Relaxed crystal structures

BaLaInHfO6 (Pc), relaxed in r2SCAN:
{"group": "Pn", "cell": {"a": 5.844, "b": 5.923, "c": 8.271, "beta": 90.03}, "sites": [["In", "2a", 0, 0.2571, 0], ["Hf", "2a", 0.5001, 0.7448, 0.0014], ["La", "2a", 0.986, 0.7968, 0.2492], ["Ba", "2a", 0.0033, 0.7363, 0.7504], ["O", "2a", 0.057, 0.2166, 0.2573], ["O", "2a", 0.8968, 0.2632, 0.7458], ["O", "2a", 0.7324, 0.0079, 0.0412], ["O", "2a", 0.3044, 0.4598, 0.9505], ["O", "2a", 0.2413, 0.9795, 0.967], ["O", "2a", 0.7906, 0.5492, 0.0512]]}

InAl3O6 (R3), relaxed in r2SCANh:
{"group": "R3", "cell": {"a": 4.938, "c": 13.273}, "sites": [["In", "3a", 0, 0, 0.357], ["Al", "3a", 0, 0, 0.1429], ["Al", "3a", 0, 0, 0.6353], ["Al", "3a", 0, 0, 0.8407], ["O", "9b", 0.3128, -0.011, 0.2342], ["O", "9b", 0.6902, 0.9523, 0.7411]]}
